Relaxed structures from a DFT study of interstitial O in a stack of amorphous Al2O3 between Ru(0001) electrodes

They can include metastable forms and reference structures, such as a clean host or a free molecule. Learned potentials proposed many of the starting structures, and made any amorphous part.

A periodic cell (Al56O84Ru75), relaxed in HSE06:
215
Lattice="9.7515 0 0 0.3751 9.7442 0 0.039 -0.5959 27.3026" pbc="T T T"
Ru 9.41 4.24 0.037
Ru 4.819 5.543 0.002
Ru 3.385 0.416 0.076
Ru 6.033 1.045 0.076
Ru 8.628 1.71 0.051
Ru 1.515 2.348 0.083
Ru 4.062 2.941 0.064
Ru 2.201 5.016 0.073
Ru 0.398 6.826 0.052
Ru 3.017 7.556 0.051
Ru 5.599 8.217 0.061
Ru 6.38 5.17 2.02
Ru 7.133 7.758 2.043
Ru 4.88 -0.044 2.071
Ru 7.511 0.603 2.067
Ru 0.362 1.246 2.071
Ru 2.998 1.922 2.134
Ru 5.617 2.583 2.083
Ru 8.244 3.205 2.052
Ru 1.096 3.848 2.142
Ru 3.744 4.493 2.094
Ru 9.002 5.803 2.068
Ru 1.868 6.468 2.074
Ru 4.491 7.088 2.076
Ru 9.743 8.402 2.054
Ru 2.61 9.066 2.066
Ru 3.361 0.399 4.191
Ru 6.016 1.058 4.195
Ru 8.633 1.687 4.196
Ru 1.506 2.331 4.238
Ru 4.127 2.994 4.21
Ru 6.748 3.651 4.175
Ru 9.357 4.303 4.208
Ru 2.255 4.938 4.205
Ru 4.888 5.599 4.18
Ru 7.5 6.244 4.187
Ru 0.348 6.887 4.186
Ru 3.003 7.56 4.174
Ru 5.625 8.185 4.178
Ru 8.252 8.847 4.183
Ru 1.121 9.494 4.207
Ru 4.853 -0.042 6.274
Ru 7.492 0.621 6.323
Ru 5.654 2.558 6.295
Ru 8.263 3.208 6.338
Ru 3.744 4.52 6.316
Ru 6.38 5.154 6.289
Ru 8.997 5.804 6.302
Ru 1.857 6.462 6.286
Ru 4.495 7.095 6.318
Ru 7.109 7.736 6.33
Ru 9.749 8.393 6.329
Ru 2.605 9.065 6.323
Ru 0.358 1.264 6.353
Ru 2.987 1.909 6.366
Ru 1.105 3.855 6.354
Ru 3.39 0.354 8.33
Ru 5.909 0.99 8.324
Ru 4.178 3.038 8.331
Ru 6.712 3.652 8.318
Ru 2.281 4.948 8.348
Ru 4.875 5.607 8.329
Ru 2.954 7.507 8.321
Ru 5.576 8.228 8.341
Ru 8.28 8.8 8.321
Ru 1.111 9.439 8.337
Ru 8.632 1.644 8.417
Ru 1.489 2.354 8.426
Ru 9.388 4.326 8.385
Ru 7.533 6.247 8.366
Ru 0.357 6.904 8.355
O 4.725 -0.048 9.856
O 6.104 3.425 10.159
O 8.547 1.259 10.531
Al 2.645 4.058 10.64
O 1.649 2.487 10.827
Al 7.727 7.138 10.807
Al 9.595 2.558 11.021
O 8.843 4.203 11.164
Al 7.005 4.388 11.266
O 7.103 8.725 11.261
O 6.419 6.061 11.538
Al 5.076 -0.061 11.594
Al 7.684 0.371 11.762
O 3.94 3.748 11.888
O 1.694 4.987 11.966
O 8.921 6.824 12.23
O 6.2 1.188 12.264
Al 9.744 5.27 12.293
O 3.787 1.106 12.407
Al 2.042 1.783 12.469
O 9.8 2.094 12.729
Al 5.171 2.627 12.708
O 4.823 8.436 12.735
O 6.821 3.606 12.85
Al 5.536 6.777 12.911
O 8.925 9.364 13.119
O 1.603 0.205 13.192
Al 2.934 4.57 13.227
O 4.107 5.941 13.481
Al 3.245 -0.282 13.653
O 2.379 2.903 13.8
Al 9.72 0.716 13.876
Al 8.536 7.778 13.879
O 9.318 4.621 13.951
O 6.877 6.959 14.096
Al 7.999 3.398 14.167
O 4.873 3.113 14.437
O 8.301 1.725 14.794
O 2.163 5.232 14.764
O 9.993 7.195 14.882
O 3.197 8.184 14.977
O 3.716 0.721 15.171
Al 0.487 5.46 15.231
Al 3.497 6.364 15.186
Al 3.316 2.488 15.251
O 0.387 0.052 15.513
O 7.735 8.677 15.501
O 7.256 4.05 15.667
Al 7.356 0.627 15.793
Al 5.45 4.149 15.842
O 5.143 5.923 15.817
Al 6.509 7.246 15.861
Al 1.362 8.115 16.046
Al 3.962 9.175 16.352
O 1.861 2.392 16.491
O 3.949 3.555 16.614
O 2.524 6.736 16.728
O 9.476 5.31 16.834
Al 0.987 0.968 16.873
O 6.297 1.369 16.868
O 5.414 8.352 16.871
Al 7.884 4.475 17.286
O 2.146 -0.33 17.355
O 7.33 6.501 17.36
O 0.408 8.038 17.591
Al 2.739 3.148 17.885
O 6.165 3.953 17.893
Al 9.039 6.78 17.892
Al 5.675 2.185 18.234
O 9.714 0.849 18.276
Al 3.059 6.379 18.336
Al 5.9 7.793 18.541
O 4.8 6.377 18.647
O 3.927 1.967 18.664
O 8.649 3.732 18.792
O 2.742 4.745 18.882
Al 1.316 8.935 18.946
O 1.4 2.786 19.122
Al 5.544 4.938 19.263
Al 9.505 2.186 19.411
O 2.489 7.569 19.444
O 7.329 8.405 19.414
O 9.116 6.466 19.612
O 4.944 8.91 19.591
O 6.53 1.557 19.681
O 2.175 0.22 20.333
Al 3.4 1.505 20.31
O 5.038 3.725 20.346
Al 1.873 4.027 20.262
Al 8.547 4.932 20.274
O 6.784 5.672 20.251
Al 6.05 -0.058 20.406
O 10.051 8.839 20.381
Al 8.552 7.985 20.741
Al 3.56 8.322 20.657
Al 6.315 2.799 20.977
O 9.557 1.65 21.154
O 7.891 3.579 21.183
O 0.577 4.718 21.22
O 2.771 2.906 21.27
O 4.695 0.847 21.39
O 7.23 -0.414 21.729
Al 0.801 0.096 21.693
O 4.801 7.255 21.667
Al 6.265 6.21 21.886
O 7.962 6.772 22.2
O 2.558 8.279 22.242
Al 8.53 2.465 22.422
O 6.481 2.279 22.638
O 9.94 8.874 22.891
Al 2.676 2.671 22.994
Al 0.627 4.777 23.011
Al 5.079 0.902 23.143
O 1.734 1.208 23.121
O 5.983 4.979 23.11
Al 4.124 7.747 23.28
Al 7.975 -0.178 23.457
O 9.124 3.737 23.565
O 4.244 2.391 23.679
O 2.151 4.196 23.666
O 0.411 6.338 23.741
Al 1.45 7.795 23.675
O 3.861 -0.298 23.831
O 8.658 1.399 23.851
Al 5.681 3.411 23.915
Al 8.466 6.721 23.953
O 5.708 7.348 24.103
O 6.308 0.239 24.153
O 2.979 6.726 24.172
Al 2.365 0.345 24.547
O 8.23 8.253 24.762
Al 5.965 5.788 24.859
Al 8.564 2.761 25.042
Al 2.923 5.172 25.032
O 4.656 4.632 25.133
O 7.684 5.698 25.127
O 1.661 8.847 25.112
O 6.818 3.072 25.202
Al 6.447 8.6 25.184
O 2.895 1.326 25.897
Ru 6.776 3.031 27.298
Ru 7.591 5.681 27.284
Ru 8.292 8.271 27.277
Ru 1.197 8.866 27.273
